Relaxed structures: Fm-3m Cu(100) on I4/mmm Ca4As2O(001)

13 cells of Cu(100) on 4 of Ca4As2O(001), with [05-1] along [010]; the film is strained by −0.4% and −0.4% in the plane and +0.6% along its normal. The learned potential PET-MAD placed the film on the substrate, for up to three pairs of terminations. DFT then relaxed up to 6 Å on each side of the interface, with the rest of the substrate held and the rest of the film rigid, and the same atoms of each slab alone.

The interface (As24Ca48Cu91O12), relaxed in r2SCAN+rVV10:
175
Lattice="9.0607 0 0 0 9.0607 0 0 0 48" pbc="T T F"
Ca 0.002 0.004 7.414
Ca 4.532 0.004 7.414
Ca 0.002 4.535 7.414
Ca 4.532 4.535 7.414
As 2.263 2.263 7.82
As 6.793 2.263 7.82
As 2.263 6.793 7.82
As 6.793 6.793 7.82
Ca 2.263 0 9.932
Ca 6.793 0 9.932
Ca 4.527 2.265 9.935
Ca 9.058 2.265 9.935
O -0.001 4.529 9.885
Ca 2.263 4.531 9.932
O 4.53 4.529 9.885
Ca 6.793 4.531 9.932
Ca 4.527 6.795 9.935
Ca 9.058 6.795 9.935
O -0.001 9.06 9.885
O 4.53 9.06 9.885
As 2.265 2.265 12.033
As 6.795 2.265 12.033
As 2.265 6.795 12.033
As 6.795 6.795 12.033
Ca 0 0 12.562
Ca 4.53 0 12.562
Ca 0 4.53 12.562
Ca 4.53 4.53 12.562
Ca 2.265 2.265 14.978
Ca 6.795 2.265 14.978
Ca 2.265 6.795 14.978
Ca 6.795 6.795 14.978
As 0 0 15.507
As 4.53 0 15.507
As 0 4.53 15.507
As 4.53 4.53 15.507
Ca 2.265 0 17.609
Ca 6.795 0 17.609
Ca 0 2.265 17.609
O 2.265 2.265 17.609
Ca 4.53 2.265 17.609
O 6.795 2.265 17.609
Ca 2.265 4.53 17.609
Ca 6.795 4.53 17.609
Ca 0 6.795 17.609
O 2.265 6.795 17.609
Ca 4.53 6.795 17.609
O 6.795 6.795 17.609
As 0 0 19.712
As 4.53 0 19.712
As 0 4.53 19.712
As 4.53 4.53 19.712
Ca 2.265 2.265 20.241
Ca 6.795 2.265 20.241
Ca 2.265 6.795 20.241
Ca 6.795 6.795 20.241
Ca 0 0 22.657
Ca 4.53 0 22.657
Ca 0 4.53 22.657
Ca 4.53 4.53 22.657
As 2.265 2.265 23.186
As 6.795 2.265 23.186
As 2.265 6.795 23.186
As 6.795 6.795 23.186
Ca 0.002 2.263 25.232
Ca 4.529 2.268 25.232
O 0.01 4.533 25.219
O 4.528 4.541 25.219
Ca 6.798 4.534 25.231
O 0.003 9.051 25.221
O 4.52 9.058 25.221
Ca 6.793 9.057 25.234
Ca 2.262 0.001 25.27
Ca 2.269 4.53 25.27
Ca 0.001 6.792 25.27
Ca 4.529 6.799 25.271
As 6.797 2.266 27.282
As 2.267 2.267 27.431
As 6.794 6.796 27.432
As 2.263 6.794 27.548
Ca 4.566 0.037 27.754
Ca 9.028 0.038 27.753
Ca 4.568 4.49 27.753
Ca 9.021 4.496 27.753
Cu 6.811 2.297 29.805
Cu 3.337 1.653 29.963
Cu 1.231 2.93 29.966
Cu 2.605 5.082 30.011
Cu 6.174 5.768 29.954
Cu 0.544 6.501 30.004
Cu 4.026 7.145 30.02
Cu 7.452 7.873 29.973
Cu 1.96 8.568 30.015
Cu 5.422 0.229 30.263
Cu 8.875 0.9 30.264
Cu 4.747 3.688 30.271
Cu 8.21 4.359 30.27
Cu 1.618 1.243 31.839
Cu 2.946 3.342 31.838
Cu 0.924 4.742 31.818
Cu 4.366 5.463 31.82
Cu 7.864 6.16 31.837
Cu 2.283 6.824 31.84
Cu 5.765 7.486 31.838
Cu 0.201 8.183 31.815
Cu 3.645 8.907 31.816
Cu 7.153 0.545 31.879
Cu 5.066 1.953 31.878
Cu 8.561 2.632 31.878
Cu 6.474 4.042 31.877
Cu 5.407 0.191 33.634
Cu 8.916 0.886 33.634
Cu 3.328 1.595 33.633
Cu 6.814 2.293 33.636
Cu 1.238 2.991 33.633
Cu 4.711 3.699 33.634
Cu 8.22 4.396 33.633
Cu 2.635 5.084 33.634
Cu 6.116 5.778 33.633
Cu 0.544 6.472 33.633
Cu 4.023 7.176 33.633
Cu 7.512 7.868 33.633
Cu 1.932 8.563 33.633
Cu 7.162 0.55 35.428
Cu 1.586 1.248 35.428
Cu 5.071 1.944 35.428
Cu 8.556 2.641 35.428
Cu 2.98 3.338 35.428
Cu 6.465 4.035 35.428
Cu 0.889 4.732 35.428
Cu 4.374 5.429 35.428
Cu 7.859 6.126 35.428
Cu 2.283 6.823 35.428
Cu 5.768 7.52 35.428
Cu 0.192 8.217 35.428
Cu 3.677 8.914 35.428
Cu 5.419 0.203 37.193
Cu 8.904 0.9 37.193
Cu 3.329 1.597 37.193
Cu 6.813 2.294 37.193
Cu 1.238 2.991 37.193
Cu 4.722 3.688 37.193
Cu 8.207 4.385 37.193
Cu 2.631 5.082 37.193
Cu 6.116 5.779 37.193
Cu 0.541 6.476 37.193
Cu 4.025 7.173 37.193
Cu 7.51 7.87 37.193
Cu 1.935 8.566 37.193
Cu 7.16 0.549 38.979
Cu 1.584 1.246 38.979
Cu 5.069 1.943 38.979
Cu 8.553 2.64 38.979
Cu 2.978 3.337 38.979
Cu 6.463 4.034 38.979
Cu 0.887 4.731 38.979
Cu 4.372 5.428 38.979
Cu 7.857 6.125 38.979
Cu 2.281 6.822 38.979
Cu 5.766 7.519 38.979
Cu 0.19 8.216 38.979
Cu 3.675 8.913 38.979
Cu 5.417 0.2 40.708
Cu 8.902 0.897 40.708
Cu 3.326 1.594 40.708
Cu 6.811 2.291 40.708
Cu 1.235 2.988 40.708
Cu 4.72 3.684 40.708
Cu 8.205 4.381 40.708
Cu 2.629 5.079 40.708
Cu 6.114 5.776 40.708
Cu 0.538 6.472 40.708
Cu 4.023 7.169 40.708
Cu 7.508 7.866 40.708
Cu 1.932 8.563 40.708

The strained slab of Fm-3m Cu(100) alone (Cu91), relaxed in r2SCAN+rVV10:
91
Lattice="9.0607 0 0 0 9.0607 0 0 0 24" pbc="T T F"
Cu 5.421 0.204 6.693
Cu 8.905 0.899 6.693
Cu 3.332 1.598 6.693
Cu 6.815 2.294 6.694
Cu 1.239 2.989 6.693
Cu 4.725 3.688 6.693
Cu 8.21 4.384 6.693
Cu 2.633 5.081 6.693
Cu 6.12 5.777 6.693
Cu 0.542 6.476 6.692
Cu 4.028 7.172 6.692
Cu 7.511 7.87 6.693
Cu 1.937 8.568 6.692
Cu 7.164 0.551 8.431
Cu 1.589 1.248 8.43
Cu 5.073 1.946 8.431
Cu 8.558 2.642 8.431
Cu 2.982 3.34 8.431
Cu 6.468 4.037 8.431
Cu 0.891 4.734 8.43
Cu 4.376 5.43 8.43
Cu 7.861 6.128 8.43
Cu 2.285 6.824 8.429
Cu 5.77 7.521 8.43
Cu 0.194 8.218 8.43
Cu 3.679 8.915 8.43
Cu 5.422 0.203 10.215
Cu 8.907 0.9 10.215
Cu 3.331 1.597 10.215
Cu 6.816 2.294 10.215
Cu 1.24 2.991 10.215
Cu 4.725 3.688 10.215
Cu 8.21 4.385 10.215
Cu 2.634 5.082 10.215
Cu 6.119 5.779 10.215
Cu 0.543 6.476 10.215
Cu 4.028 7.173 10.215
Cu 7.513 7.87 10.215
Cu 1.937 8.567 10.215
Cu 7.165 0.552 12.001
Cu 1.589 1.249 12.001
Cu 5.074 1.946 12.001
Cu 8.559 2.643 12.001
Cu 2.983 3.34 12.001
Cu 6.468 4.037 12.001
Cu 0.892 4.734 12.001
Cu 4.377 5.431 12.001
Cu 7.862 6.128 12.001
Cu 2.286 6.824 12.001
Cu 5.771 7.521 12.001
Cu 0.195 8.218 12.001
Cu 3.68 8.915 12.001
Cu 5.422 0.204 13.766
Cu 8.907 0.901 13.766
Cu 3.331 1.598 13.766
Cu 6.816 2.295 13.766
Cu 1.24 2.992 13.766
Cu 4.725 3.689 13.766
Cu 8.21 4.386 13.766
Cu 2.634 5.083 13.766
Cu 6.119 5.78 13.766
Cu 0.543 6.477 13.766
Cu 4.028 7.174 13.766
Cu 7.513 7.871 13.766
Cu 1.937 8.568 13.766
Cu 7.162 0.55 15.553
Cu 1.587 1.247 15.553
Cu 5.071 1.944 15.553
Cu 8.556 2.641 15.553
Cu 2.981 3.338 15.553
Cu 6.465 4.035 15.553
Cu 0.89 4.732 15.553
Cu 4.375 5.429 15.553
Cu 7.859 6.126 15.553
Cu 2.284 6.823 15.553
Cu 5.768 7.52 15.553
Cu 0.193 8.217 15.553
Cu 3.678 8.914 15.553
Cu 5.42 0.201 17.281
Cu 8.905 0.898 17.281
Cu 3.329 1.595 17.281
Cu 6.814 2.292 17.281
Cu 1.238 2.989 17.281
Cu 4.723 3.686 17.281
Cu 8.208 4.383 17.281
Cu 2.632 5.08 17.281
Cu 6.117 5.777 17.281
Cu 0.541 6.474 17.281
Cu 4.026 7.171 17.281
Cu 7.511 7.868 17.281
Cu 1.935 8.565 17.281
